Relaxed surfaces of Sb2Zn4Te3 (P-4m2)

Miller indices refer to the conventional cell with roughly a = 8.5 Å, c = 14.6 Å. A slab's termination, or an adsorbate's site, needn't be the most stable one. Unless it was free, the lattice is the bulk crystal's, which may come from another functional.

A (100) slab (16 Sb, 24 Te and 32 Zn atoms), relaxed in r2SCAN+rVV10 with the first 34 atoms held:
72
Lattice="8.6477 0 0 0 14.3433 0 0 0 29.5193" pbc="T T F"
Zn 1.983 2.79 11.464
Zn 6.665 2.79 11.464
Te 4.324 4.049 11.464
Te 0 4.531 11.464
Zn 2.259 8.494 11.464
Zn 6.389 8.494 11.464
Te 0 9.812 11.464
Te 4.324 10.126 11.464
Sb 2.072 13.031 12.905
Sb 6.576 13.031 12.905
Zn 0 11.554 13.447
Sb 1.441 1.312 13.535
Sb 7.207 1.312 13.535
Zn 4.324 11.877 13.513
Zn 4.324 5.494 13.698
Zn 0 5.849 13.723
Te 2.268 7.172 13.732
Te 6.38 7.172 13.732
Zn 2.049 2.466 15.788
Zn 6.599 2.466 15.788
Te 4.324 3.84 15.788
Te 0 4.217 15.788
Zn 2.234 8.85 15.788
Zn 6.413 8.85 15.788
Te 0 10.294 15.788
Te 4.324 10.504 15.788
Te 2.268 7.172 17.844
Te 6.38 7.172 17.844
Zn 4.324 5.494 17.877
Zn 0 5.849 17.852
Sb 1.441 1.312 18.04
Sb 7.207 1.312 18.04
Zn 0 11.554 18.128
Zn 4.324 11.877 18.063
Te 0 4.366 6.885
Te 4.324 4.086 6.961
Te 0 10.476 7.087
Te 4.324 10.612 7.086
Zn 2.087 2.971 7.528
Zn 6.561 2.971 7.528
Zn 2.198 9.301 7.766
Zn 6.45 9.301 7.766
Zn 0 5.759 9.123
Zn 4.324 5.489 9.197
Te 2.243 7.145 9.21
Te 6.405 7.145 9.21
Sb 1.432 1.291 9.372
Sb 7.216 1.291 9.372
Zn 4.324 11.85 9.384
Zn 0 11.558 9.478
Sb 2.087 13.026 10.038
Sb 6.561 13.026 10.038
Sb 2.071 13.044 18.644
Sb 6.577 13.044 18.644
Te 4.324 3.929 20.037
Te 0 4.455 20.045
Te 0 9.701 20.017
Te 4.324 10.062 20.06
Zn 2.278 8.387 20.201
Zn 6.37 8.387 20.201
Zn 1.942 2.651 20.266
Zn 6.706 2.651 20.266
Zn 0 11.727 21.533
Zn 4.324 12.164 21.581
Sb 2.041 13.234 21.555
Sb 6.607 13.234 21.555
Zn 4.324 5.881 21.711
Zn 0 6.258 21.84
Sb 1.46 1.414 22.518
Sb 7.188 1.414 22.518
Te 2.273 7.23 22.547
Te 6.375 7.23 22.547

A (112) slab (24 Sb, 36 Te and 48 Zn atoms), relaxed in r2SCAN+rVV10:
108
Lattice="12.2297 0 0 0 18.8493 0 0 0 29.4661" pbc="T T F"
Te 11.932 7.359 6.844
Sb 11.397 11.842 7.16
Zn 0.492 9.692 7.492
Te 12.061 3.304 7.637
Te 12.155 17.823 7.816
Zn 0.992 5.522 8.024
Zn 0.968 1.197 8.466
Zn 1.284 15.904 8.707
Sb 9.464 10.38 8.814
Sb 0.502 13.472 9.003
Zn 10.605 7.998 9.148
Sb 2.364 9.648 9.358
Te 3.133 5.754 9.499
Te 9.15 5.828 9.6
Te 9.24 1.406 9.81
Zn 10.625 3.656 9.888
Te 3.012 1.426 10.09
Zn 10.698 18.097 10.087
Te 9.257 15.9 10.246
Zn 4.29 3.627 10.277
Zn 4.117 8.107 10.337
Sb 2.554 12.166 10.507
Te 3.241 16.064 10.456
Zn 4.488 13.808 10.936
Zn 10.942 14.018 10.864
Zn 4.417 18.297 10.921
Sb 0.348 8.282 10.973
Sb 9.936 11.621 11.246
Te 6.293 3.525 11.798
Zn 7.796 5.742 11.762
Zn 1.606 6.149 11.842
Zn 7.974 1.452 12.009
Te 0.062 3.989 12.115
Sb 5.823 7.494 12.1
Te 0.105 18.409 12.247
Zn 1.504 1.788 12.377
Zn 7.919 16.028 12.436
Te 6.365 18.249 12.528
Te 6.362 13.825 12.67
Zn 1.706 16.392 12.699
Sb 11.924 10.241 12.827
Zn 7.979 11.678 12.908
Zn 1.546 12.065 12.933
Te 0.182 14.314 13.038
Sb 3.646 6.225 13.54
Sb 6.677 9.571 13.739
Zn 4.809 3.922 13.968
Sb 8.733 5.656 14.204
Te 9.319 1.762 14.26
Zn 10.785 4.021 14.307
Te 3.196 1.871 14.435
Zn 10.8 18.423 14.364
Te 3.38 16.372 14.733
Te 9.205 16.372 14.733
Zn 4.804 18.613 14.659
Zn 4.804 14.131 14.807
Te 3.196 12.023 15.031
Zn 10.8 14.32 15.102
Zn 10.785 9.873 15.159
Te 9.319 12.133 15.206
Sb 8.733 8.238 15.262
Zn 4.809 9.973 15.498
Sb 6.677 4.324 15.727
Sb 3.646 7.669 15.926
Te 0.182 18.429 16.428
Zn 1.546 1.829 16.533
Zn 7.979 2.217 16.558
Sb 11.924 3.653 16.639
Te 6.362 0.07 16.796
Zn 1.706 16.352 16.767
Te 6.365 14.495 16.938
Zn 7.919 16.715 17.03
Zn 1.504 12.106 17.089
Te 0.105 14.335 17.219
Sb 5.823 6.4 17.366
Te 0.062 9.905 17.351
Zn 7.974 12.443 17.457
Zn 1.606 7.745 17.624
Zn 7.796 8.152 17.705
Te 6.293 10.37 17.668
Sb 9.936 2.274 18.22
Zn 4.488 0.086 18.53
Sb 0.348 5.612 18.493
Zn 4.417 14.446 18.545
Zn 10.942 18.726 18.602
Sb 2.554 1.728 18.959
Te 3.241 16.679 19.011
Zn 4.117 5.787 19.129
Zn 4.29 10.268 19.189
Te 9.257 16.844 19.22
Te 3.012 12.468 19.376
Zn 10.698 14.646 19.38
Zn 10.625 10.238 19.579
Te 9.24 12.489 19.656
Te 9.15 8.067 19.866
Te 3.133 8.14 19.967
Sb 2.364 4.246 20.108
Zn 10.605 5.897 20.318
Sb 0.502 0.422 20.464
Sb 9.464 3.515 20.652
Zn 1.284 16.84 20.759
Zn 0.968 12.697 21
Zn 0.992 8.372 21.442
Te 12.155 14.92 21.65
Te 12.061 10.591 21.829
Zn 0.492 4.202 21.974
Sb 11.397 2.052 22.306
Te 11.932 6.535 22.622

A (001) slab (8 Sb, 12 Te and 16 Zn atoms), relaxed in r2SCAN+rVV10 with the first 14 atoms held:
36
Lattice="8.6477 0 0 0 8.6477 0 0 0 28.6233" pbc="T T F"
Zn 2.259 0 11.677
Zn 6.389 0 11.677
Te 2.268 2.268 13
Te 6.38 2.268 13
Te 2.268 6.38 13
Te 6.38 6.38 13
Zn 0 2.259 14.322
Zn 0 6.389 14.322
Zn 4.324 2.234 14.678
Zn 4.324 6.413 14.678
Te 0 0 15.64
Te 0 4.324 15.954
Te 4.324 0 16.122
Te 4.324 4.324 16.332
Sb 6.655 1.449 6.638
Sb 6.655 7.199 6.638
Zn 5.071 2.019 8.553
Zn 5.071 6.628 8.553
Zn 8.058 2.002 8.698
Zn 8.058 6.646 8.698
Te 4.343 4.324 9.68
Te 0.007 4.324 9.881
Te 4.284 0 10.051
Te 0.033 0 10.296
Zn 2.251 4.324 11.339
Zn 6.415 4.324 11.345
Zn 1.974 0 17.386
Zn 6.671 0 17.386
Zn 2.014 4.324 17.724
Zn 6.632 4.324 17.725
Sb 1.416 2.057 18.851
Sb 7.224 2.056 18.856
Sb 1.416 6.591 18.851
Sb 7.224 6.591 18.856
Sb 0 1.461 21.223
Sb 0 7.187 21.223

A (113) slab (24 Sb, 36 Te and 48 Zn atoms), relaxed in r2SCAN+rVV10 with the first 41 atoms held:
108
Lattice="12.2297 0 0 6.1148 23.2863 0 0 0 25.4603" pbc="T T F"
Zn 4.506 6.049 10.787
Zn 13.838 13.904 10.906
Sb 2.484 7.675 10.98
Zn 7.517 14.266 11.034
Te 12.23 16.017 10.998
Sb 12.676 11.6 11.243
Zn 13.707 18.2 11.391
Te 6.115 16.443 11.542
Zn 7.712 18.513 11.597
Te 6.115 20.596 11.647
Te 12.23 20.36 11.831
Te 6.115 1.227 11.936
Zn 13.827 22.443 11.882
Zn 7.592 22.756 12.088
Sb 12.676 6.07 12.236
Zn 7.517 3.404 12.444
Te 12.23 1.653 12.481
Sb 14.713 9.994 12.498
Zn 1.609 3.766 12.572
Zn 4.506 11.621 12.691
Sb 5.669 5.166 12.942
Sb 9.746 9.292 13.047
Te 9.172 13.738 13.046
Zn 10.827 11.658 13.073
Te 15.287 13.841 13.178
Zn 10.752 15.872 13.211
Zn 4.517 15.996 13.565
Te 9.322 18.069 13.623
Te 15.137 18.069 13.623
Zn 16.747 20.143 13.68
Zn 10.752 20.267 14.034
Te 15.287 22.298 14.067
Zn 4.713 1.195 14.172
Sb 3.631 3.561 14.198
Te 9.172 22.401 14.199
Sb 11.784 7.686 14.303
Zn 10.621 1.231 14.554
Sb 8.599 2.858 14.747
Zn 7.724 9.087 14.673
Zn 13.632 9.448 14.801
Te 6.115 11.2 14.764
Sb 6.67 15.997 7.03
Te 6.021 20.694 7.197
Te 12.056 21.286 7.42
Te 6.061 2.24 7.732
Sb 9.111 12.04 7.681
Zn 7.218 18.405 7.715
Te 12.015 1.761 7.845
Te 11.968 5.949 7.862
Zn 7.11 22.785 8.23
Zn 7.266 0.069 8.338
Zn 13.808 19.797 8.291
Sb 6.697 10.944 8.476
Zn 1.042 3.859 8.611
Te 5.981 6.486 8.672
Sb 8.592 14.664 8.691
Zn 7.21 4.213 8.95
Sb 15.685 13.733 9.019
Zn 12.936 7.999 9.086
Sb 11.44 10.235 9.115
Zn 5.029 15.792 9.088
Zn 7.317 8.579 9.384
Zn 10.319 16.381 9.359
Te 15.446 18.319 9.372
Te 9.221 18.707 9.405
Zn 16.903 20.571 9.429
Zn 10.741 20.836 9.718
Zn 4.57 1.727 9.843
Te 15.414 22.814 9.831
Te 9.099 22.892 9.888
Zn 10.825 1.725 10.198
Te 3.022 3.835 10.269
Zn 10.877 5.992 10.29
Sb 9.715 8.367 10.433
Te 9.248 3.895 10.504
Sb 5.586 12.549 10.518
Sb 6.437 6.833 14.998
Zn 7.617 13.4 15.193
Te 12.234 11.63 15.325
Zn 13.919 13.703 15.438
Te 12.241 15.795 15.458
Te 6.155 15.598 15.553
Zn 7.719 17.717 15.698
Te 6.179 19.821 15.742
Zn 7.049 22.309 15.815
Zn 13.776 18.004 15.882
Sb 6.593 1.3 16.025
Zn 9.926 7.028 16.025
Te 12.426 20.319 16.091
Sb 8.143 5.057 16.431
Zn 4.184 6.868 16.355
Zn 4.156 11.217 16.489
Zn 14.427 22.641 16.641
Zn 10.143 11.269 16.734
Sb 11.82 0.842 16.918
Sb 3.578 4.368 16.892
Te 2.863 8.997 16.939
Zn 10.196 15.393 16.995
Te 8.862 9.088 17.147
Zn 4.158 15.6 17.193
Zn 10.721 18.936 17.193
Te 8.832 13.295 17.546
Zn 16.504 20.034 17.548
Te 15.306 13.286 17.63
Sb 6.067 3.445 17.86
Te 15.236 17.743 18.03
Te 8.975 17.452 18.061
Sb 16.169 22.416 18.466

A (100) slab (32 Sb, 48 Te and 64 Zn atoms), relaxed in r2SCAN+rVV10:
144
Lattice="8.6477 0 0 0 28.6867 0 0 0 31.5754" pbc="T T F"
Te 0 4.422 6.9
Te 4.324 4.148 6.98
Te 0 10.428 7.155
Te 4.324 10.603 7.173
Zn 2.089 3.048 7.525
Zn 6.558 3.048 7.525
Zn 2.208 9.313 7.846
Zn 6.44 9.313 7.846
Sb 1.46 15.464 8.943
Sb 7.187 15.464 8.943
Te 2.269 21.563 8.938
Te 6.379 21.563 8.938
Zn 0 5.813 9.162
Zn 4.324 5.535 9.253
Te 2.243 7.153 9.314
Te 6.405 7.153 9.314
Sb 1.43 1.401 9.422
Sb 7.217 1.401 9.422
Zn 4.324 11.87 9.491
Zn 0 11.499 9.568
Zn 0 20.554 9.643
Zn 4.324 20.192 9.769
Zn 4.324 26.362 10.008
Sb 2.06 27.466 10.031
Sb 6.588 27.466 10.031
Sb 2.059 12.999 10.079
Sb 6.588 12.999 10.079
Zn 0 25.988 10.055
Zn 1.948 16.89 11.054
Zn 6.699 16.89 11.054
Zn 2.261 22.63 11.308
Zn 6.387 22.63 11.308
Te 4.324 18.193 11.383
Te 0 18.703 11.381
Te 4.324 4.032 11.492
Te 0 4.52 11.482
Te 4.324 24.314 11.532
Zn 1.981 2.787 11.594
Zn 6.666 2.787 11.594
Zn 2.258 8.474 11.609
Zn 6.39 8.474 11.609
Te 0 9.767 11.586
Te 4.324 10.074 11.56
Te 0 23.987 11.57
Sb 2.077 27.359 12.942
Sb 6.57 27.359 12.942
Sb 2.071 13.002 12.958
Sb 6.577 13.002 12.958
Sb 1.445 15.657 13.342
Sb 7.203 15.657 13.342
Zn 0 11.548 13.512
Zn 0 25.849 13.485
Zn 4.324 26.134 13.548
Zn 4.324 11.869 13.551
Zn 4.324 19.66 13.599
Zn 0 20.025 13.629
Te 2.271 21.379 13.624
Te 6.377 21.379 13.624
Sb 1.448 1.277 13.656
Sb 7.2 1.277 13.656
Zn 4.324 5.426 13.778
Zn 0 5.81 13.776
Te 2.272 7.094 13.836
Te 6.376 7.094 13.836
Zn 2.036 16.747 15.603
Zn 6.611 16.747 15.603
Te 4.324 18.09 15.744
Zn 2.235 23.092 15.667
Zn 6.413 23.092 15.667
Te 4.324 3.747 15.832
Te 0 4.156 15.804
Te 0 10.201 15.824
Te 4.324 10.412 15.811
Te 0 18.499 15.771
Te 0 24.544 15.752
Te 4.324 24.755 15.765
Zn 2.235 8.749 15.909
Zn 6.413 8.749 15.909
Zn 2.036 2.404 15.972
Zn 6.611 2.404 15.972
Te 2.272 21.437 17.74
Te 6.376 21.437 17.74
Zn 4.324 19.769 17.798
Zn 0 20.154 17.799
Zn 0 5.681 17.946
Sb 1.448 15.621 17.92
Sb 7.2 15.621 17.92
Zn 4.324 5.317 17.976
Te 2.271 7.035 17.951
Te 6.377 7.035 17.951
Zn 4.324 11.79 18.028
Zn 4.324 26.213 18.025
Zn 0 11.506 18.09
Zn 0 25.892 18.063
Sb 1.445 1.314 18.234
Sb 7.203 1.314 18.234
Sb 2.077 13.016 18.633
Sb 6.57 13.016 18.633
Sb 2.071 27.345 18.617
Sb 6.577 27.345 18.617
Te 0 9.644 20.005
Te 4.324 9.971 20.043
Zn 1.981 17.13 19.981
Zn 6.666 17.13 19.981
Zn 2.258 22.817 19.966
Zn 6.39 22.817 19.966
Te 0 24.11 19.99
Te 4.324 24.418 20.015
Te 4.324 18.376 20.083
Te 0 18.863 20.093
Te 4.324 3.85 20.193
Te 0 4.36 20.194
Zn 2.261 8.287 20.268
Zn 6.387 8.287 20.268
Zn 1.948 2.546 20.522
Zn 6.699 2.546 20.522
Zn 0 11.645 21.521
Sb 2.06 13.123 21.544
Sb 6.588 13.123 21.544
Sb 2.059 27.342 21.496
Sb 6.588 27.342 21.496
Zn 4.324 12.019 21.567
Zn 4.324 5.849 21.806
Zn 0 6.211 21.932
Zn 0 25.843 22.008
Zn 4.324 26.214 22.084
Sb 1.43 15.744 22.153
Sb 7.217 15.744 22.153
Zn 4.324 19.878 22.322
Te 2.243 21.496 22.262
Te 6.405 21.496 22.262
Zn 0 20.156 22.413
Sb 1.46 1.121 22.632
Sb 7.187 1.121 22.632
Te 2.269 7.22 22.637
Te 6.379 7.22 22.637
Zn 2.208 23.656 23.729
Zn 6.44 23.656 23.729
Zn 2.089 17.391 24.051
Zn 6.558 17.391 24.051
Te 0 24.771 24.42
Te 4.324 24.946 24.402
Te 4.324 18.492 24.595
Te 0 18.765 24.676
